Relaxed structures from a DFT study of interstitial C at the Frank partial of interstitial type in Si (Fd-3m)

They can include metastable forms and reference structures, such as a clean host or a free molecule. Learned potentials proposed many of the starting structures, and made any amorphous part.

The defect in the dipole's cell (CSi624, charge -2), relaxed in r2SCAN:
625
Lattice="20.0514 -20.3168 -0.0005 20.2121 20.3168 -0.0013 0 0 15.3992" pbc="T T T"
Si 25.341 -12.403 0.018
Si 18.632 -9.754 0.021
Si 14.099 -9.141 0.008
Si 20.887 -9.007 0.037
Si 14.135 -6.75 0.044
Si 27.992 0.573 0.036
Si 23.339 5.908 0.048
Si 25.567 6.786 0.018
Si 18.811 9.018 0.031
Si 21.062 9.767 0.01
Si 14.342 12.388 0.017
Si 25.36 -10.062 0.051
Si 27.648 -9.54 0.093
Si 27.646 -7.162 0.103
Si 20.929 -6.651 0.073
Si 29.911 -6.585 0.102
Si 23.214 -5.961 0.088
Si 16.369 -5.885 0.064
Si 29.934 -4.194 0.12
Si 23.286 -3.575 0.125
Si 16.395 -3.507 0.112
Si 25.591 -2.863 0.145
Si 11.813 -2.798 0.119
Si 18.673 -2.733 0.117
Si 21.049 2.747 0.107
Si 23.322 3.528 0.088
Si 16.46 3.604 0.127
Si 16.503 5.978 0.089
Si 9.773 6.555 0.125
Si 18.783 6.667 0.066
Si 12.04 7.135 0.109
Si 12.04 9.515 0.09
Si 14.326 10.046 0.051
Si 18.734 -0.364 0.176
Si 21.013 0.376 0.167
Si 14.172 2.897 0.159
Si 9.753 4.16 0.172
Si 25.719 -0.415 0.258
Si 14.187 0.48 0.274
Si 11.926 -0.289 0.425
C 29.658 0.296 1
Si 8.299 -1.337 1.477
Si 6.011 -1.138 1.604
Si 33.382 1.128 1.599
Si 33.675 -1.116 1.671
Si 5.941 1.123 1.659
Si 3.827 1.951 1.747
Si 22.08 18.347 1.741
Si 19.707 -19.149 1.767
Si 6.406 -4.769 1.842
Si 8.523 -3.631 1.844
Si 35.8 -1.934 1.751
Si 37.764 1.975 1.756
Si 22.139 16.004 1.838
Si 19.931 19.157 1.764
Si 24.102 -16.066 1.874
Si 17.527 -15.997 1.851
Si 19.726 -15.205 1.864
Si 26.431 -13.258 1.942
Si 13.036 -13.198 1.882
Si 19.73 -12.872 1.903
Si 15.225 -12.223 1.899
Si 21.97 -12.146 1.921
Si 15.25 -9.861 1.931
Si 10.8 -9.553 1.897
Si 17.483 -9.012 1.948
Si 10.873 -7.182 1.89
Si 33.329 -4.76 1.91
Si 35.615 -4.242 1.872
Si 31.044 1.35 1.883
Si 31.109 3.68 1.913
Si 6.349 4.734 1.899
Si 33.254 4.786 1.862
Si 26.725 6.041 1.946
Si 28.827 7.224 1.897
Si 22.213 9.028 1.937
Si 28.897 9.594 1.894
Si 24.443 9.884 1.916
Si 17.715 12.151 1.916
Si 24.455 12.243 1.884
Si 19.951 12.881 1.896
Si 13.256 13.235 1.946
Si 26.64 13.22 1.867
Si 19.942 15.214 1.858
Si 28.736 -10.452 2.022
Si 22.002 -9.808 1.958
Si 24.282 -9.181 1.978
Si 31.001 -7.508 2.021
Si 24.321 -6.814 2.009
Si 17.517 -6.648 1.985
Si 26.607 -6.196 2.031
Si 12.981 -6.006 1.972
Si 19.782 -5.879 1.999
Si 12.984 -3.577 2.034
Si 19.829 -3.514 2.035
Si 22.121 -2.786 2.045
Si 15.24 -2.723 2.044
Si 24.486 2.744 2.013
Si 19.895 3.528 2.029
Si 26.733 3.611 1.972
Si 19.928 5.892 1.992
Si 13.11 6.203 2.037
Si 22.19 6.665 1.971
Si 15.392 6.821 2.011
Si 8.686 7.487 2.035
Si 15.418 9.183 1.978
Si 17.694 9.815 1.953
Si 10.953 10.431 2.017
Si 26.678 -3.782 2.061
Si 28.984 -3.189 2.111
Si 22.178 -0.412 2.084
Si 24.461 0.349 2.117
Si 17.591 0.425 2.109
Si 17.608 2.8 2.053
Si 10.791 3.154 2.132
Si 13.072 3.798 2.074
Si 15.323 -0.331 2.17
Si 10.878 0.719 2.426
Si 29.267 -0.79 2.516
Si 8.823 -0.064 3.339
Si 34.516 1.914 3.523
Si 5.032 -1.93 3.551
Si 36.703 1.173 3.645
Si 7.14 1.594 3.58
Si 20.732 -18.346 3.692
Si 32.698 -1.633 3.696
Si 2.876 -1.162 3.655
Si 36.812 -1.141 3.68
Si 2.822 1.152 3.672
Si 18.905 18.359 3.687
Si 20.808 -16.003 3.783
Si 23.028 -15.267 3.801
Si 16.424 -15.236 3.779
Si 23.063 -12.952 3.842
Si 16.394 -12.907 3.817
Si 18.614 -12.102 3.831
Si 11.944 -10.21 3.826
Si 9.722 -6.53 3.805
Si 5.198 -4.22 3.758
Si 9.749 -4.145 3.792
Si 32.276 -3.899 3.849
Si 31.062 0.003 3.777
Si 7.436 3.878 3.821
Si 29.915 4.226 3.837
Si 34.463 4.212 3.768
Si 29.961 6.599 3.837
Si 32.092 7.746 3.813
Si 25.6 9.171 3.843
Si 27.751 10.251 3.82
Si 21.067 12.109 3.823
Si 27.811 12.612 3.798
Si 23.283 12.916 3.805
Si 16.621 12.955 3.837
Si 23.239 15.239 3.768
Si 16.645 15.271 3.797
Si 18.86 16.013 3.777
Si 25.345 -12.396 3.867
Si 25.368 -10.053 3.9
Si 18.631 -9.757 3.868
Si 27.655 -9.526 3.942
Si 14.098 -9.141 3.859
Si 20.885 -9.011 3.885
Si 14.135 -6.75 3.894
Si 20.924 -6.658 3.919
Si 23.207 -5.971 3.934
Si 16.369 -5.885 3.913
Si 27.9 2.829 3.914
Si 23.328 3.524 3.935
Si 23.34 5.904 3.897
Si 16.503 5.978 3.938
Si 18.783 6.667 3.914
Si 25.57 6.778 3.871
Si 18.811 9.018 3.88
Si 12.04 9.515 3.94
Si 21.061 9.767 3.859
Si 14.327 10.043 3.902
Si 14.345 12.384 3.87
Si 27.664 -7.143 3.954
Si 29.934 -6.579 3.97
Si 29.964 -4.191 4.018
Si 23.267 -3.594 3.965
Si 16.395 -3.506 3.96
Si 25.559 -2.884 3.983
Si 11.812 -2.798 3.968
Si 18.674 -2.733 3.963
Si 18.74 -0.363 4.02
Si 21.023 0.375 4.004
Si 21.053 2.746 3.953
Si 14.172 2.896 4.008
Si 16.46 3.604 3.975
Si 9.752 4.159 4.022
Si 9.773 6.554 3.975
Si 12.039 7.135 3.959
Si 25.595 -0.46 4.06
Si 27.882 0.309 4.131
Si 14.185 0.479 4.121
Si 11.924 -0.29 4.273
Si 8.296 -1.335 5.327
Si 6.008 -1.137 5.454
Si 5.936 1.124 5.511
Si 33.746 1.149 5.54
Si 19.694 -19.146 5.603
Si 33.832 -1.114 5.625
Si 31.478 1.378 5.597
Si 3.822 1.951 5.599
Si 37.747 1.977 5.585
Si 22.073 18.351 5.587
Si 19.922 19.158 5.612
Si 24.101 -16.066 5.723
Si 17.527 -15.996 5.699
Si 19.727 -15.207 5.713
Si 13.054 -13.191 5.732
Si 15.237 -12.218 5.748
Si 10.798 -9.551 5.749
Si 10.873 -7.181 5.74
Si 6.405 -4.768 5.693
Si 35.644 -4.258 5.734
Si 8.523 -3.63 5.694
Si 35.916 -1.962 5.653
Si 31.165 3.682 5.721
Si 6.348 4.735 5.748
Si 33.284 4.797 5.709
Si 24.455 12.242 5.733
Si 19.951 12.881 5.744
Si 26.64 13.221 5.718
Si 19.942 15.214 5.706
Si 22.136 16.008 5.685
Si 26.431 -13.257 5.791
Si 19.73 -12.874 5.751
Si 21.969 -12.149 5.769
Si 15.254 -9.858 5.78
Si 21.999 -9.812 5.807
Si 24.278 -9.186 5.827
Si 17.486 -9.011 5.797
Si 17.516 -6.648 5.833
Si 12.98 -6.005 5.822
Si 19.781 -5.88 5.847
Si 33.353 -4.757 5.765
Si 26.721 3.596 5.837
Si 19.927 5.891 5.84
Si 26.72 6.031 5.799
Si 22.189 6.663 5.819
Si 28.809 7.239 5.76
Si 22.212 9.027 5.786
Si 15.418 9.182 5.829
Si 28.892 9.604 5.752
Si 17.693 9.815 5.802
Si 24.442 9.882 5.765
Si 17.715 12.152 5.766
Si 13.266 13.237 5.801
Si 28.738 -10.448 5.87
Si 31.013 -7.513 5.879
Si 24.31 -6.822 5.857
Si 26.593 -6.205 5.878
Si 26.639 -3.794 5.906
Si 12.984 -3.577 5.883
Si 19.824 -3.517 5.882
Si 22.114 -2.792 5.891
Si 15.24 -2.723 5.892
Si 22.161 -0.416 5.934
Si 24.474 2.736 5.868
Si 17.608 2.799 5.9
Si 19.895 3.527 5.874
Si 13.072 3.797 5.923
Si 13.11 6.202 5.886
Si 15.393 6.82 5.861
Si 8.687 7.489 5.884
Si 10.958 10.428 5.871
Si 28.919 -3.149 5.953
Si 15.321 -0.332 6.015
Si 24.436 0.341 5.966
Si 17.588 0.425 5.951
Si 10.79 3.153 5.982
Si 28.85 -0.695 6.197
Si 10.88 0.718 6.277
Si 8.823 -0.063 7.189
Si 30.842 0.042 7.34
Si 5.026 -1.927 7.401
Si 7.138 1.594 7.43
Si 20.71 -18.348 7.543
Si 32.545 -1.599 7.484
Si 2.867 -1.161 7.507
Si 2.805 1.153 7.521
Si 36.825 1.172 7.549
Si 34.685 1.957 7.478
Si 20.805 -16.004 7.634
Si 16.444 -15.217 7.634
Si 5.196 -4.217 7.607
Si 9.75 -4.144 7.642
Si 36.879 -1.142 7.576
Si 34.487 4.247 7.629
Si 23.237 15.243 7.615
Si 18.872 16.007 7.635
Si 18.955 18.35 7.566
Si 23.027 -15.27 7.651
Si 23.06 -12.955 7.692
Si 16.406 -12.894 7.669
Si 25.343 -12.4 7.716
Si 18.622 -12.095 7.682
Si 11.945 -10.215 7.673
Si 25.364 -10.056 7.749
Si 18.633 -9.754 7.718
Si 14.098 -9.143 7.707
Si 20.885 -9.012 7.734
Si 7.598 -7.701 7.652
Si 14.134 -6.752 7.743
Si 9.722 -6.528 7.655
Si 32.262 -3.889 7.677
Si 7.434 3.878 7.67
Si 29.936 4.184 7.659
Si 23.335 5.902 7.747
Si 29.969 6.569 7.665
Si 25.564 6.777 7.719
Si 32.092 7.739 7.656
Si 18.81 9.018 7.729
Si 25.598 9.171 7.692
Si 21.06 9.768 7.707
Si 27.746 10.256 7.674
Si 21.066 12.11 7.672
Si 14.349 12.384 7.724
Si 16.628 12.948 7.695
Si 23.28 12.921 7.651
Si 16.657 15.262 7.661
Si 27.652 -9.53 7.79
Si 27.655 -7.148 7.8
Si 20.918 -6.661 7.769
Si 29.921 -6.571 7.808
Si 23.198 -5.977 7.784
Si 16.367 -5.887 7.762
Si 29.946 -4.174 7.842
Si 23.247 -3.602 7.817
Si 16.392 -3.508 7.809
Si 25.532 -2.894 7.836
Si 11.813 -2.798 7.819
Si 18.668 -2.736 7.811
Si 20.998 0.373 7.849
Si 21.042 2.744 7.803
Si 27.886 2.819 7.775
Si 23.315 3.522 7.786
Si 16.46 3.601 7.824
Si 16.504 5.975 7.787
Si 9.772 6.553 7.824
Si 18.782 6.666 7.763
Si 12.04 7.131 7.809
Si 12.043 9.51 7.79
Si 14.329 10.042 7.754
Si 25.523 -0.473 7.937
Si 18.725 -0.366 7.866
Si 14.172 2.896 7.857
Si 9.751 4.158 7.871
Si 27.78 0.298 8.035
Si 14.191 0.479 7.972
Si 11.928 -0.29 8.124
Si 8.295 -1.335 9.175
Si 6.007 -1.137 9.303
Si 33.652 1.146 9.347
Si 31.364 1.343 9.284
Si 33.724 -1.116 9.415
Si 5.93 1.124 9.359
Si 3.814 1.949 9.448
Si 19.726 -19.147 9.488
Si 6.404 -4.764 9.542
Si 8.522 -3.629 9.543
Si 35.835 -1.95 9.476
Si 37.791 1.982 9.494
Si 22.144 16.004 9.541
Si 22.092 18.347 9.454
Si 19.947 19.158 9.488
Si 24.098 -16.068 9.574
Si 17.536 -15.99 9.556
Si 19.733 -15.204 9.566
Si 26.429 -13.259 9.64
Si 13.049 -13.194 9.578
Si 19.732 -12.872 9.604
Si 15.234 -12.22 9.596
Si 21.969 -12.15 9.62
Si 15.251 -9.859 9.629
Si 10.799 -9.554 9.596
Si 17.483 -9.013 9.646
Si 10.875 -7.183 9.589
Si 33.333 -4.747 9.607
Si 35.628 -4.254 9.578
Si 31.162 3.654 9.557
Si 6.346 4.733 9.598
Si 33.276 4.794 9.559
Si 26.715 6.037 9.646
Si 28.821 7.217 9.597
Si 22.209 9.03 9.634
Si 28.898 9.589 9.593
Si 24.435 9.895 9.605
Si 17.72 12.147 9.621
Si 24.451 12.252 9.578
Si 19.955 12.878 9.598
Si 13.256 13.244 9.644
Si 26.637 13.226 9.567
Si 19.949 15.21 9.562
Si 28.735 -10.453 9.718
Si 21.996 -9.814 9.657
Si 24.274 -9.192 9.676
Si 31.003 -7.515 9.716
Si 24.302 -6.829 9.706
Si 17.512 -6.651 9.683
Si 26.584 -6.216 9.727
Si 12.982 -6.006 9.672
Si 19.774 -5.885 9.697
Si 26.622 -3.809 9.75
Si 12.986 -3.577 9.733
Si 19.813 -3.522 9.733
Si 22.096 -2.797 9.743
Si 15.242 -2.723 9.744
Si 24.46 2.735 9.717
Si 19.889 3.526 9.725
Si 26.709 3.604 9.683
Si 19.924 5.891 9.69
Si 13.111 6.2 9.737
Si 22.183 6.665 9.667
Si 15.394 6.817 9.71
Si 8.685 7.486 9.733
Si 15.42 9.177 9.678
Si 17.696 9.811 9.654
Si 10.954 10.426 9.714
Si 28.902 -3.168 9.786
Si 22.113 -0.421 9.787
Si 24.363 0.339 9.82
Si 17.596 0.424 9.81
Si 17.605 2.798 9.751
Si 10.791 3.153 9.831
Si 13.072 3.796 9.774
Si 15.326 -0.332 9.87
Si 28.836 -0.721 10.002
Si 10.88 0.718 10.125
Si 8.823 -0.063 11.036
Si 30.81 0.071 11.136
Si 5.04 -1.929 11.256
Si 32.501 -1.592 11.319
Si 7.139 1.594 11.276
Si 34.57 1.931 11.32
Si 20.735 -18.346 11.416
Si 2.886 -1.161 11.366
Si 36.816 -1.145 11.405
Si 2.825 1.152 11.384
Si 36.739 1.17 11.395
Si 18.908 18.354 11.406
Si 20.807 -16.003 11.489
Si 23.027 -15.27 11.503
Si 16.433 -15.227 11.484
Si 23.058 -12.957 11.543
Si 16.397 -12.902 11.519
Si 18.615 -12.101 11.532
Si 11.946 -10.214 11.521
Si 7.6 -7.703 11.496
Si 9.723 -6.528 11.502
Si 5.199 -4.218 11.46
Si 9.75 -4.144 11.49
Si 32.238 -3.887 11.523
Si 7.435 3.878 11.519
Si 29.942 4.166 11.502
Si 34.475 4.231 11.476
Si 29.978 6.556 11.509
Si 25.548 6.813 11.547
Si 32.094 7.74 11.504
Si 25.591 9.194 11.529
Si 27.751 10.253 11.514
Si 21.069 12.108 11.525
Si 23.284 12.916 11.505
Si 16.622 12.951 11.541
Si 23.241 15.238 11.47
Si 16.65 15.266 11.504
Si 18.865 16.008 11.481
Si 25.341 -12.404 11.567
Si 25.359 -10.062 11.6
Si 18.628 -9.759 11.568
Si 27.646 -9.54 11.639
Si 14.099 -9.142 11.557
Si 20.879 -9.018 11.585
Si 27.644 -7.162 11.648
Si 14.136 -6.751 11.593
Si 20.911 -6.667 11.619
Si 29.913 -6.593 11.649
Si 23.189 -5.987 11.634
Si 16.369 -5.886 11.614
Si 27.874 2.826 11.61
Si 23.306 3.527 11.632
Si 23.331 5.909 11.594
Si 16.504 5.976 11.639
Si 18.783 6.665 11.615
Si 18.811 9.017 11.582
Si 12.04 9.512 11.638
Si 21.061 9.766 11.559
Si 14.327 10.039 11.599
Si 14.345 12.38 11.563
Si 29.925 -4.206 11.673
Si 23.234 -3.611 11.664
Si 16.395 -3.507 11.663
Si 25.515 -2.915 11.682
Si 11.813 -2.798 11.668
Si 18.674 -2.734 11.668
Si 18.736 -0.364 11.733
Si 21.016 0.376 11.728
Si 21.039 2.747 11.653
Si 14.173 2.896 11.708
Si 16.46 3.602 11.676
Si 9.751 4.158 11.721
Si 9.772 6.553 11.674
Si 12.039 7.132 11.658
Si 25.475 -0.49 11.759
Si 27.705 0.281 11.766
Si 14.189 0.479 11.822
Si 11.927 -0.289 11.973
Si 8.304 -1.335 13.027
Si 6.017 -1.137 13.157
Si 5.946 1.124 13.213
Si 33.548 1.143 13.22
Si 31.235 1.303 13.201
Si 19.692 -19.147 13.33
Si 35.799 -1.944 13.326
Si 33.677 -1.119 13.26
Si 3.834 1.951 13.304
Si 37.743 1.974 13.332
Si 22.08 18.348 13.294
Si 19.93 19.157 13.32
Si 24.102 -16.065 13.425
Si 17.521 -15.998 13.407
Si 19.721 -15.211 13.418
Si 13.046 -13.197 13.427
Si 15.231 -12.221 13.447
Si 10.8 -9.551 13.443
Si 10.873 -7.181 13.437
Si 6.408 -4.769 13.393
Si 33.336 -4.766 13.434
Si 35.623 -4.252 13.422
Si 8.525 -3.63 13.393
Si 31.159 3.639 13.415
Si 6.35 4.734 13.449
Si 33.271 4.788 13.405
Si 28.829 7.225 13.436
Si 28.899 9.595 13.438
Si 24.455 12.244 13.434
Si 19.952 12.88 13.446
Si 26.641 13.22 13.417
Si 19.943 15.212 13.41
Si 22.138 16.004 13.389
Si 26.43 -13.258 13.491
Si 19.722 -12.879 13.455
Si 21.96 -12.159 13.471
Si 15.252 -9.859 13.48
Si 21.985 -9.826 13.508
Si 24.26 -9.21 13.528
Si 17.485 -9.011 13.498
Si 17.518 -6.647 13.536
Si 12.981 -6.006 13.521
Si 26.672 3.695 13.467
Si 19.926 5.891 13.543
Si 26.701 6.095 13.463
Si 22.187 6.666 13.52
Si 22.212 9.029 13.486
Si 15.418 9.182 13.528
Si 17.694 9.814 13.504
Si 24.442 9.885 13.464
Si 17.715 12.15 13.469
Si 13.255 13.231 13.484
Si 28.734 -10.453 13.569
Si 31 -7.515 13.566
Si 24.28 -6.854 13.557
Si 26.553 -6.259 13.578
Si 19.783 -5.878 13.551
Si 26.571 -3.871 13.599
Si 12.984 -3.577 13.583
Si 19.83 -3.513 13.589
Si 28.823 -3.26 13.602
Si 22.123 -2.785 13.603
Si 15.24 -2.723 13.594
Si 28.679 -0.849 13.62
Si 17.606 2.799 13.604
Si 24.464 2.753 13.558
Si 19.893 3.528 13.58
Si 13.072 3.798 13.624
Si 13.11 6.203 13.587
Si 15.393 6.82 13.561
Si 8.686 7.487 13.584
Si 10.953 10.427 13.565
Si 22.181 -0.408 13.663
Si 15.321 -0.332 13.72
Si 17.587 0.425 13.661
Si 24.468 0.356 13.713
Si 10.791 3.154 13.681
Si 10.883 0.719 13.976
Si 30.577 -0.276 14.834
Si 8.83 -0.065 14.89
Si 5.034 -1.93 15.101
Si 7.149 1.594 15.131
Si 20.729 -18.348 15.248
Si 32.469 -1.661 15.161
Si 2.877 -1.162 15.207
Si 36.824 -1.144 15.238
Si 2.82 1.151 15.224
Si 36.709 1.168 15.245
Si 34.527 1.92 15.166
Si 18.913 18.354 15.246
Si 20.806 -16.005 15.335
Si 16.419 -15.231 15.336
Si 5.199 -4.22 15.308
Si 9.75 -4.145 15.341
Si 29.956 4.209 15.346
Si 34.456 4.222 15.329
Si 27.812 12.61 15.346
Si 23.24 15.239 15.318
Si 18.86 16.01 15.329
Si 23.027 -15.27 15.353
Si 23.058 -12.956 15.393
Si 16.392 -12.904 15.37
Si 18.613 -12.099 15.383
Si 11.946 -10.208 15.371
Si 9.723 -6.531 15.353
Si 32.254 -3.948 15.36
Si 27.854 2.988 15.359
Si 7.437 3.879 15.37
Si 29.983 6.585 15.362
Si 32.098 7.749 15.353
Si 25.599 9.176 15.392
Si 27.753 10.248 15.366
Si 21.068 12.109 15.374
Si 23.283 12.916 15.355
Si 16.62 12.956 15.39
Si 16.642 15.272 15.353
